Relaxed structures from a DFT study of an O vacancy near the interface of amorphous Al2O3 on amorphous InGaZn4O7

They can include metastable forms and reference structures, such as a clean host or a free molecule. Learned potentials proposed many of the starting structures, and made any amorphous part.

A reaction's end (Al52Ga11H2In11O154Zn44), relaxed in r2SCAN:
274
Lattice="11 0 0 0 11 0 0 0 25.5228" pbc="T T T"
Al 3.608 1.352 0.043
Zn 3.587 4.417 0.011
O 5.592 3.969 0.122
Zn 0.527 1.312 0.2
Al 10.683 4.549 0.301
O 8.52 7.692 0.271
Zn 2.233 6.972 0.385
Zn 10.54 7.914 0.432
Zn 5.061 8.627 0.356
Ga 6.634 0.562 0.498
In 7.321 5.67 0.499
O 7.012 9.785 0.53
O 3.205 8.85 0.775
O 3.048 5.618 1.415
Zn 8.623 2.34 1.458
O 6.048 7.198 1.455
O 3.964 1.871 1.694
O 10.414 1.511 1.824
O 6.882 1.416 2.118
O 7.737 4.133 2.08
O 10.934 4.415 2.077
H 9.814 6.043 2.085
H 9.282 6.568 2.052
O 0.906 7.584 2.113
In 7.686 8.564 2.066
In 5.659 3.209 2.324
Zn 4.476 6.514 2.441
Zn 1.407 5.644 2.577
Zn 2.413 8.896 2.63
Zn 10.728 10.845 2.794
O 9.55 9.22 2.93
O 1.69 10.652 3.039
Ga 3.066 0.941 3.062
Zn 0.353 2.738 3.151
O 4.862 4.879 3.387
O 3.815 7.919 3.64
Zn 10.679 7.752 3.687
O 6.979 9.601 3.666
O 2.178 2.419 3.799
O 4.452 10.974 3.791
Zn 6.361 0.659 3.876
In 8.832 4.483 3.872
O 5.507 2.495 4.425
O 1.961 5.482 4.454
Zn 5.261 8.992 4.468
Ga 8.675 9.988 4.624
O 9.817 6.226 4.738
O 10.297 0.092 4.765
O 10.278 3.237 4.79
In 3.395 3.835 4.751
Zn 5.717 5.77 4.92
O 0.978 8.364 4.998
Zn 2.659 7.282 5.126
Zn 1.065 10.34 5.257
O 7.703 0.409 5.385
O 7.527 5.001 5.431
O 6.401 7.425 5.556
Zn 4.35 0.593 5.663
In 0.377 4.859 5.748
O 9.018 8.607 5.783
Zn 9.465 1.543 5.934
Ga 8.173 6.875 5.916
O 2.504 0.296 6.146
O 4.653 4.662 6.154
O 5.048 9.788 6.23
In 6.434 3.227 6.26
O 1.89 3.611 6.652
In 10.787 8.055 6.792
O 3.344 7.726 6.863
Zn 6.657 10.81 6.942
Zn 1.558 1.685 6.988
O 5.42 1.456 7.07
O 8.215 2.44 7.173
Zn 5.433 8.164 7.264
O 0.599 6.204 7.409
Zn 2.964 9.642 7.364
O 0.889 9.61 7.488
O 10.752 1.504 7.58
O 8.818 6.918 7.732
Zn 4.7 5.115 8.036
Zn 2.4 6.806 8.234
O 6.246 4.009 8.29
O 6.778 9.575 8.419
Zn 9.734 2.895 8.519
Ga 2.005 3.848 8.521
Zn 4.261 1.212 8.6
O 5.643 6.749 8.552
Zn 0.115 10.913 8.675
Zn 7.043 2.324 8.822
O 2.592 2.139 8.919
Zn 7.313 5.613 8.877
Zn 10.265 5.731 8.933
O 3.899 10.323 8.946
O 3.126 5.138 9.169
In 8.382 8.515 9.208
O 8.813 4.483 9.343
O 0.418 4.029 9.401
O 9.572 10.16 9.689
O 2.37 7.751 9.854
O 5.727 1.386 9.957
O 8.622 2.051 10.085
Zn 5.715 10.227 10.071
O 10.446 7.167 10.235
O 1.195 10.999 10.303
O 7.55 7.069 10.447
Zn 5.546 7.287 10.406
In 2.867 9.624 10.689
Ga 8.6 0.376 10.818
In 2.185 1.722 11.005
Ga 1.088 7.277 11.048
Ga 8.458 3.691 11.105
Zn 3.481 5.125 11.228
O 6.637 3.914 11.349
O 4.782 8.845 11.254
O 7.235 10.308 11.302
Ga 5.449 2.484 11.392
Zn 0.435 4.409 11.36
Zn 10.816 10.005 11.428
O 3.752 3.207 11.578
Zn 9.007 6.945 11.744
O 3.519 0.325 11.819
O 9.637 4.953 11.837
O 4.955 6.144 11.95
O 1.713 5.786 12.046
O 1.211 8.816 12.05
O 9.776 0.417 12.22
O 0.74 2.678 12.164
O 9.421 8.642 12.654
Zn 6.494 5.316 12.759
O 8.473 2.659 12.88
Zn 4.745 7.846 12.978
Zn 7.765 9.581 13.009
O 5.669 1.617 13.124
Ga 10.198 1.994 13.133
Al 4.147 0.543 13.419
O 8.02 6.229 13.61
Zn 0.032 8.585 13.691
Zn 9.683 5.281 13.789
O 3.02 7.536 13.872
Zn 4.308 3.29 13.988
Al 2.009 6.081 14.008
Ga 7.124 2.436 14.101
Zn 1.587 2.691 14.143
O 6.352 8.317 14.096
O 2.721 4.439 14.221
O 0.229 6.67 14.229
O 3.217 1.676 14.291
O 6.186 4.079 14.315
O 4.24 9.986 14.324
O 0.225 1.251 14.414
O 10.532 3.725 14.39
O 7.224 10.63 14.59
O 1.251 9.627 14.838
Al 2.872 8.926 14.929
Al 7.584 7.311 14.961
Al 5.801 9.754 15.232
Al 0.377 0 15.551
O 7.803 1.89 15.75
O 9.047 7.825 15.842
O 9.722 10.422 15.946
Al 8.138 0.184 15.957
Al 5.894 4.772 16.034
O 4.356 5.703 15.989
O 1.839 6.024 15.991
O 4.589 3.256 16.13
Al 10.756 3.77 16.106
Al 2.976 4.434 16.124
Al 0.195 6.709 16.053
O 6.844 6.364 16.23
O 1.494 3.261 16.251
O 5.329 0.163 16.532
O 10.103 5.417 16.581
O 3.197 8.422 16.579
O 6.364 8.898 16.685
O 7.387 4.146 16.968
Al 9.734 8.968 16.961
O 0.9 0.531 17.065
Al 4.83 1.787 17.067
O 0.334 8.195 17.062
O 9.849 2.853 17.236
Al 3.495 6.501 17.373
Al 1.61 2 17.517
Al 7.954 2.526 17.511
Al 8.522 5.386 17.506
O 7.736 0.02 17.709
Al 6.415 7.462 17.782
Al 1.927 8.658 17.808
O 3.282 1.534 17.913
O 3.071 4.73 17.912
Al 6.077 10.248 17.95
O 6.154 2.323 18.184
O 5.01 6.571 18.415
O 7.77 6.606 18.566
O 2.413 7.201 18.61
O 9.475 9.435 18.661
O 2.214 10.035 18.827
O 1.086 2.939 18.918
O 8.771 1.904 19.094
Al 10.183 3.077 19.088
O 9.161 4.58 19.069
O 5.989 8.829 19.064
Al 8.934 0.142 19.227
Al 3.321 0.346 19.227
O 5.077 0.12 19.308
Al 2.494 4.186 19.456
Al 5.727 3.094 19.692
O 6.437 4.689 20.038
O 3.923 3.099 20.068
O 1.123 5.296 20.053
Al 8.18 5.624 20.129
Al 5.178 5.934 20.05
O 0.721 8.409 20.142
Al 9.996 8.508 20.056
O 10.678 0.247 20.258
Al 2.011 6.963 20.314
Al 1.186 10.138 20.408
O 9.337 6.995 20.456
Al 5.027 8.655 20.542
O 3.557 5.583 20.616
O 7.757 10.806 20.556
Al 6.098 0.337 20.825
O 2.453 0.418 20.778
O 10.512 3.03 20.936
O 3.3 8.35 20.963
O 5.885 2.056 21.12
O 5.847 7.167 21.159
Al 0.558 4.361 21.405
O 9.517 9.183 21.647
Al 10.745 1.428 21.656
O 5.314 9.98 21.657
Al 4.223 2.609 21.799
O 2.174 3.754 22.022
O 8.37 5.538 22
O 1.818 6.648 22.126
Al 9.029 7.283 22.181
Al 8.4 10.477 22.231
O 0.963 10.044 22.357
O 9.25 1.106 22.534
Al 3.267 5.338 22.478
Al 2.352 0.304 22.571
Al 2.956 8.074 22.734
O 3.959 1.14 22.758
O 4.681 4.063 22.754
O 1.078 1.603 22.909
O 10.782 4.822 22.945
O 6.848 0.316 23.018
Al 5.952 7.234 23.026
O 7.636 7.915 23.017
O 4.194 6.833 23.131
O 7.554 3.361 23.338
Al 8.963 4.565 23.305
O 10.425 7.486 23.285
Al 10.615 9.301 23.363
Al 5.073 10.576 23.378
O 3.265 9.839 23.484
Al 7.918 1.652 23.555
Al 0.818 6.352 23.654
Al 1.659 3.244 23.754
Al 6.023 4.178 23.884
O 8.963 9.92 23.908
O 2.271 5.084 24.069
O 6.492 5.852 24.071
O 5.756 8.85 24.093
O 1.935 7.86 24.228
Al 7.694 8.868 24.556
O 3.052 2.753 24.747
Al 2.12 9.571 25.002
O 5.042 0.424 25.076
O 0.384 3.131 25.051
O 9.052 4.731 25.094
O 0.293 9.535 25.085
O 8.023 1.529 25.286
O 0.331 6.141 25.424
O 2.168 0.326 25.476

A reaction's end (Al52Ga11H2In11O154Zn44), relaxed in r2SCAN:
274
Lattice="11 0 0 0 11 0 0 0 25.5228" pbc="T T T"
Al 3.638 1.339 0.049
Zn 3.586 4.409 0.022
O 5.607 3.955 0.144
Zn 0.546 1.32 0.223
Al 10.696 4.535 0.294
O 8.534 7.618 0.318
Zn 5.069 8.638 0.325
Zn 2.252 7 0.411
Ga 6.686 0.469 0.543
In 7.357 5.68 0.489
Zn 10.528 7.869 0.458
O 7.031 9.685 0.628
O 3.232 8.889 0.778
O 5.92 7.12 1.264
Zn 8.628 2.36 1.433
O 3.008 5.586 1.417
O 3.964 1.891 1.701
O 10.405 1.52 1.836
O 10.967 4.351 2.045
O 1.017 7.628 2.043
O 6.898 1.424 2.116
O 7.791 4.126 2.064
In 7.644 8.348 2.213
In 5.702 3.219 2.297
Zn 4.449 6.524 2.375
Zn 1.35 5.66 2.543
Zn 2.447 8.955 2.63
H 9.797 6.414 2.661
Zn 10.699 10.84 2.782
O 9.523 9.269 2.971
O 1.672 10.702 3.022
Ga 3.05 0.981 3.063
Zn 0.333 2.751 3.174
O 4.862 4.892 3.329
H 7.592 6.87 3.275
Zn 10.636 7.7 3.516
In 9.004 4.962 3.642
O 3.844 7.923 3.63
O 6.934 9.682 3.655
O 4.404 0.015 3.825
O 2.173 2.452 3.826
Zn 6.327 0.663 3.863
O 5.535 2.531 4.381
O 1.925 5.497 4.44
Zn 5.288 8.982 4.489
Ga 8.638 10.015 4.614
O 10.209 3.44 4.675
In 3.407 3.889 4.691
O 10.276 0.166 4.759
Zn 5.765 5.797 4.813
O 0.939 8.387 4.852
Zn 2.628 7.315 5.073
O 9.919 6.356 5.198
Zn 1.012 10.344 5.238
O 7.574 5.043 5.252
O 7.692 0.462 5.386
O 6.332 7.412 5.647
Zn 4.315 0.577 5.696
In 0.372 4.854 5.782
Zn 9.426 1.567 5.919
O 8.892 8.702 5.878
Ga 8.115 6.907 5.967
O 4.664 4.699 6.086
O 2.458 0.28 6.162
In 6.484 3.285 6.169
O 5.048 9.803 6.232
In 10.745 7.966 6.617
O 1.856 3.614 6.655
O 3.272 7.75 6.833
Zn 6.653 10.825 6.922
O 5.419 1.504 7.038
Zn 1.544 1.681 7.016
O 8.23 2.516 7.139
Zn 5.363 8.194 7.291
O 0.791 9.546 7.409
Zn 2.862 9.637 7.38
O 0.603 6.193 7.464
O 10.725 1.507 7.57
O 8.725 6.916 7.789
Zn 4.698 5.15 7.971
O 6.269 4.072 8.204
Zn 2.373 6.82 8.232
O 6.748 9.633 8.437
Zn 9.727 2.897 8.532
Ga 1.998 3.861 8.522
Zn 4.258 1.208 8.567
O 5.592 6.782 8.569
Zn 0.069 10.863 8.619
Zn 7.008 2.376 8.773
O 2.582 2.14 8.879
Zn 7.309 5.653 8.871
O 3.86 10.326 8.921
Zn 10.252 5.752 8.953
O 3.138 5.143 9.133
In 8.339 8.537 9.185
O 8.807 4.494 9.347
O 0.412 4.016 9.408
O 9.54 10.162 9.677
O 5.71 1.412 9.926
O 2.377 7.747 9.862
O 8.577 2.06 10.055
Zn 5.7 10.255 10.08
O 1.176 10.987 10.24
O 10.445 7.165 10.266
Zn 5.526 7.298 10.419
O 7.531 7.096 10.454
In 2.855 9.63 10.683
Ga 8.581 0.394 10.807
In 2.154 1.716 10.965
Ga 8.437 3.694 11.097
Ga 1.092 7.28 11.059
Zn 3.479 5.125 11.214
O 6.614 3.922 11.336
O 4.773 8.869 11.259
O 7.211 10.352 11.323
Ga 5.423 2.492 11.377
Zn 0.421 4.414 11.366
Zn 10.8 10.001 11.398
O 3.719 3.202 11.515
Zn 8.995 6.957 11.745
O 3.489 0.334 11.808
O 9.62 4.947 11.839
O 1.713 5.782 12.041
O 4.942 6.15 11.956
O 1.205 8.833 12.042
O 9.792 0.441 12.176
O 0.739 2.678 12.156
O 9.413 8.662 12.649
Zn 6.482 5.318 12.762
O 8.459 2.648 12.866
Zn 4.739 7.857 12.983
Zn 7.752 9.588 13.008
O 5.646 1.63 13.111
Ga 10.193 2 13.125
Al 4.131 0.541 13.408
O 8.013 6.238 13.605
Zn 0.025 8.594 13.685
Zn 9.674 5.283 13.789
O 3.012 7.537 13.868
Zn 4.315 3.275 14.029
Al 2.007 6.076 14.008
Ga 7.119 2.428 14.097
Zn 1.585 2.686 14.133
O 6.351 8.325 14.095
O 2.726 4.432 14.214
O 0.221 6.674 14.214
O 3.21 1.668 14.295
O 6.19 4.077 14.318
O 4.235 9.987 14.32
O 0.214 1.247 14.406
O 10.524 3.722 14.382
O 7.219 10.64 14.589
O 1.248 9.626 14.835
Al 2.867 8.923 14.933
Al 7.581 7.316 14.963
Al 5.797 9.761 15.237
Al 0.373 0 15.548
O 7.804 1.891 15.748
O 9.055 7.82 15.841
O 9.72 10.417 15.947
Al 8.137 0.183 15.961
Al 5.897 4.774 16.041
O 4.351 5.699 15.993
O 1.823 6.012 15.973
Al 0.183 6.711 16.041
O 4.593 3.252 16.138
Al 10.756 3.764 16.101
Al 2.964 4.439 16.125
O 1.494 3.254 16.246
O 6.835 6.368 16.225
O 5.332 0.158 16.537
O 10.104 5.411 16.572
O 3.196 8.415 16.58
O 6.375 8.898 16.684
O 7.393 4.147 16.972
Al 9.737 8.964 16.967
O 0.903 0.529 17.059
Al 4.835 1.783 17.079
O 0.336 8.189 17.062
O 9.851 2.85 17.236
Al 3.512 6.495 17.39
Al 1.617 1.995 17.517
Al 7.959 2.523 17.515
Al 8.539 5.373 17.516
O 7.742 0.018 17.713
Al 6.427 7.457 17.784
Al 1.928 8.65 17.815
O 3.286 1.525 17.919
O 3.066 4.729 17.913
Al 6.085 10.244 17.957
O 6.162 2.322 18.187
O 5.026 6.559 18.421
O 7.785 6.599 18.562
O 2.423 7.196 18.618
O 9.48 9.428 18.669
O 2.217 10.029 18.831
O 1.092 2.933 18.917
O 8.78 1.897 19.097
Al 10.194 3.067 19.094
O 9.177 4.573 19.074
O 5.994 8.821 19.064
Al 8.942 0.136 19.238
Al 3.33 0.336 19.233
O 5.089 0.117 19.311
Al 2.504 4.18 19.462
Al 5.736 3.09 19.699
O 6.452 4.683 20.041
O 3.933 3.094 20.069
O 1.137 5.286 20.066
Al 8.193 5.616 20.135
Al 5.197 5.93 20.062
Al 10.001 8.507 20.072
O 0.728 8.399 20.15
O 10.688 0.234 20.266
Al 2.023 6.957 20.326
Al 1.197 10.126 20.421
O 9.336 6.994 20.465
O 3.575 5.578 20.622
Al 5.042 8.649 20.552
O 7.77 10.796 20.568
Al 6.113 0.334 20.837
O 2.469 0.402 20.788
O 10.525 3.011 20.942
O 3.315 8.341 20.97
O 5.891 2.052 21.124
O 5.872 7.164 21.168
Al 0.573 4.342 21.415
Al 10.758 1.409 21.669
O 9.522 9.171 21.668
O 5.321 9.978 21.658
Al 4.225 2.601 21.806
O 2.196 3.737 22.021
O 8.394 5.509 21.996
O 1.84 6.639 22.137
Al 9.049 7.259 22.198
Al 8.402 10.456 22.254
O 0.972 10.034 22.371
Al 3.287 5.33 22.487
Al 2.37 0.29 22.582
O 9.27 1.079 22.556
Al 2.976 8.066 22.747
O 3.977 1.131 22.773
O 4.695 4.049 22.765
O 1.099 1.591 22.91
O 6.858 0.311 23.013
O 10.798 4.805 22.951
Al 5.979 7.218 23.042
O 4.218 6.826 23.139
O 7.67 7.866 23.069
Al 8.976 4.536 23.306
O 10.45 7.472 23.29
O 7.567 3.329 23.356
Al 10.622 9.286 23.386
Al 5.099 10.565 23.389
O 3.28 9.833 23.493
Al 7.934 1.624 23.576
Al 0.842 6.34 23.667
Al 1.68 3.227 23.756
Al 6.035 4.15 23.9
O 8.96 9.892 23.938
O 2.288 5.067 24.067
O 6.515 5.814 24.062
O 5.792 8.865 24.078
O 1.959 7.851 24.241
Al 7.722 8.817 24.621
O 3.077 2.74 24.75
O 0.395 3.114 25.039
Al 2.125 9.569 25.012
O 5.081 0.404 25.106
O 9.062 4.693 25.094
O 0.299 9.512 25.104
O 8.044 1.468 25.303
O 0.343 6.122 25.427
O 2.178 0.33 25.483

A reaction's end (Al52Ga11H2In11O154Zn44), relaxed in HSE06:
274
Lattice="11 0 0 0 11 0 0 0 25.5228" pbc="T T T"
O 5.458 3.804 0.032
Zn 0.567 1.37 0.113
Al 10.671 4.581 0.303
Zn 2.25 6.983 0.33
O 8.53 7.735 0.309
Zn 5.031 8.692 0.328
Ga 6.626 0.615 0.402
Zn 10.556 7.908 0.433
In 7.359 5.857 0.457
O 7.05 9.849 0.478
O 3.172 8.877 0.735
O 3.097 5.669 1.367
O 5.989 7.378 1.449
O 3.863 1.948 1.643
Zn 8.729 2.128 1.591
O 10.603 1.385 1.789
O 6.742 1.448 2.008
O 0.064 4.428 2.018
In 7.69 8.666 2.038
O 0.926 7.602 2.107
In 5.617 3.29 2.19
O 7.149 4.822 2.199
Zn 4.546 6.464 2.447
Zn 1.45 5.653 2.534
Zn 2.476 8.901 2.594
Zn 10.794 10.777 2.779
H 7.923 6.402 2.995
O 9.565 9.196 2.964
Ga 3.047 1.093 3.072
O 1.804 10.668 3.09
Zn 0.219 2.805 3.155
H 8.437 6.893 3.28
O 4.621 4.753 3.433
O 3.869 7.925 3.636
O 7.006 9.675 3.647
In 8.383 3.725 3.717
Zn 10.743 7.734 3.663
O 4.504 0.448 3.935
Zn 6.457 0.773 3.885
O 2.102 2.49 3.856
O 6.464 2.769 4.267
O 1.842 5.58 4.492
Zn 5.468 8.777 4.478
O 10.33 0.074 4.745
Ga 8.709 9.984 4.657
In 3.164 3.963 4.848
Zn 5.824 5.492 4.824
O 10.273 3.221 4.915
O 9.977 6.481 5.036
O 1.024 8.459 4.97
Zn 2.671 7.36 5.112
Zn 1.133 10.4 5.107
O 7.783 0.413 5.42
O 7.686 4.949 5.374
O 6.377 7.232 5.463
In 0.217 4.877 5.728
Zn 4.254 0.343 5.805
Ga 8.177 6.79 5.879
O 8.865 8.667 5.914
Zn 9.497 1.528 5.979
O 4.668 4.482 6.137
O 5.215 9.687 6.151
O 2.405 0.173 6.308
In 6.508 3.169 6.334
In 10.731 7.964 6.629
O 1.8 3.628 6.659
O 3.281 7.731 6.896
Zn 6.71 10.799 6.935
O 5.388 1.419 7.006
Zn 1.541 1.684 7.047
Zn 5.33 8.122 7.25
O 8.219 2.358 7.289
O 0.545 6.147 7.432
O 10.745 1.432 7.632
Zn 2.69 9.546 7.564
O 8.722 6.854 7.743
O 0.734 9.331 7.722
Zn 4.708 5.1 7.997
O 6.265 4.019 8.296
Zn 2.296 6.794 8.256
Ga 1.98 3.853 8.523
O 5.624 6.746 8.532
O 6.768 9.65 8.485
Zn 4.263 1.184 8.582
Zn 9.743 2.829 8.602
Zn 0.035 10.819 8.693
O 2.588 2.141 8.889
Zn 7.052 2.354 8.919
Zn 7.339 5.623 8.857
O 3.85 10.302 8.938
Zn 10.252 5.713 8.968
O 3.123 5.132 9.12
In 8.346 8.501 9.103
O 0.415 3.991 9.437
O 8.809 4.453 9.387
O 9.494 10.113 9.745
O 2.415 7.719 9.897
O 5.687 1.402 9.961
Zn 5.722 10.245 10.122
O 8.621 2.036 10.163
O 10.481 7.112 10.284
O 1.189 10.977 10.289
O 7.554 7.106 10.417
Zn 5.545 7.285 10.394
In 2.865 9.619 10.715
Ga 8.576 0.356 10.88
In 2.16 1.706 10.977
Ga 1.115 7.264 11.078
Ga 8.447 3.685 11.152
Zn 3.479 5.118 11.226
O 4.778 8.845 11.252
Ga 5.405 2.474 11.415
O 6.624 3.878 11.393
Zn 0.414 4.404 11.402
Zn 10.799 9.966 11.412
O 7.157 10.43 11.436
O 3.709 3.193 11.514
Zn 9.002 6.962 11.723
O 3.496 0.332 11.827
O 9.615 4.95 11.872
O 4.958 6.145 11.94
O 1.719 5.769 12.07
O 1.212 8.813 12.058
O 9.803 0.395 12.232
O 0.733 2.653 12.162
O 9.412 8.64 12.669
Zn 6.476 5.306 12.785
O 8.484 2.647 12.929
Zn 4.737 7.847 12.978
Zn 7.758 9.573 13.047
Ga 10.203 1.966 13.133
O 5.628 1.646 13.158
Al 4.116 0.551 13.43
O 7.996 6.24 13.63
Zn 0.027 8.593 13.706
Zn 9.672 5.309 13.815
O 3.014 7.546 13.885
Al 2.016 6.083 14.034
Ga 7.118 2.433 14.126
Zn 4.31 3.265 14.079
O 6.333 8.327 14.111
Zn 1.567 2.72 14.152
O 2.737 4.447 14.245
O 3.182 1.677 14.297
O 6.185 4.076 14.349
O 0.239 6.689 14.253
O 4.224 10 14.336
O 10.575 3.776 14.399
O 0.195 1.286 14.461
O 7.214 10.633 14.624
O 1.242 9.655 14.847
Al 2.856 8.939 14.937
Al 7.558 7.321 14.978
Al 5.784 9.766 15.246
Al 0.368 0.022 15.575
O 7.79 1.89 15.779
O 9.008 7.854 15.855
Al 8.123 0.185 15.988
O 4.353 5.704 16.014
O 1.842 6.027 16.006
O 9.716 10.439 15.971
Al 10.768 3.8 16.114
Al 5.892 4.781 16.058
Al 0.208 6.715 16.07
O 4.586 3.257 16.166
Al 2.973 4.445 16.152
O 6.828 6.373 16.248
O 1.497 3.28 16.273
O 5.322 0.174 16.547
O 10.099 5.444 16.594
O 3.178 8.434 16.582
O 6.317 8.896 16.696
O 7.383 4.162 16.98
Al 9.721 8.976 16.967
O 0.895 0.557 17.082
Al 4.831 1.788 17.105
O 0.321 8.205 17.06
O 9.845 2.897 17.235
Al 3.491 6.509 17.39
Al 1.609 2.02 17.533
Al 7.957 2.551 17.517
Al 8.522 5.394 17.524
O 7.723 10.994 17.726
Al 6.409 7.468 17.795
Al 1.912 8.669 17.807
O 3.275 1.54 17.931
O 3.07 4.744 17.933
Al 6.065 10.243 17.954
O 6.159 2.336 18.205
O 4.998 6.597 18.435
O 7.763 6.61 18.577
O 2.396 7.214 18.605
O 9.471 9.432 18.669
O 2.19 10.04 18.827
O 1.079 2.957 18.928
O 8.786 1.897 19.063
Al 10.179 3.088 19.079
O 9.141 4.582 19.081
O 6.005 8.838 19.08
Al 8.929 0.139 19.224
Al 3.301 0.34 19.228
O 5.058 0.119 19.299
Al 2.489 4.205 19.478
Al 5.716 3.116 19.701
O 6.421 4.708 20.044
O 1.108 5.323 20.032
O 3.92 3.115 20.076
Al 8.163 5.628 20.141
Al 5.168 5.955 20.065
O 0.708 8.419 20.148
Al 9.982 8.504 20.062
O 10.661 0.252 20.256
Al 2.001 6.978 20.304
Al 1.165 10.147 20.41
O 9.329 6.988 20.468
Al 5.039 8.668 20.549
O 3.545 5.597 20.61
O 7.752 10.843 20.558
O 2.437 0.415 20.776
Al 6.09 0.356 20.795
O 10.493 3.048 20.92
O 3.311 8.359 20.944
O 5.878 2.065 21.116
O 5.848 7.181 21.177
Al 0.526 4.394 21.375
Al 10.736 1.447 21.633
O 9.471 9.182 21.636
O 5.333 10.005 21.648
Al 4.225 2.618 21.797
O 2.138 3.79 21.986
O 8.339 5.547 22.013
O 1.809 6.667 22.104
Al 9.01 7.29 22.186
Al 8.401 10.518 22.223
O 0.94 10.062 22.357
O 9.254 1.13 22.526
Al 3.246 5.348 22.461
Al 2.336 0.321 22.569
O 3.948 1.151 22.744
O 4.666 4.076 22.739
Al 2.953 8.085 22.706
O 1.062 1.624 22.87
O 10.761 4.851 22.917
Al 5.934 7.239 23.045
O 6.861 0.343 23.053
O 4.178 6.842 23.119
O 7.634 7.867 23.083
Al 8.953 4.59 23.324
O 10.415 7.499 23.265
O 7.556 3.376 23.368
Al 10.607 9.303 23.358
O 3.262 9.841 23.44
Al 5.063 10.596 23.357
Al 7.953 1.673 23.58
Al 0.805 6.369 23.627
Al 1.592 3.281 23.702
Al 5.996 4.16 23.899
O 8.966 9.932 23.883
O 2.244 5.106 24.038
O 6.414 5.848 24.127
O 5.749 8.877 24.072
O 1.927 7.878 24.187
Al 7.69 8.909 24.544
O 2.943 2.752 24.706
O 0.294 3.168 24.969
Al 2.101 9.581 24.953
O 5.01 0.434 25.05
O 9.037 4.814 25.103
O 0.282 9.522 25.074
O 8.104 1.535 25.305
O 2.167 0.329 25.383
O 0.335 6.168 25.4
Al 3.581 1.384 25.512
Zn 3.531 4.4 25.494
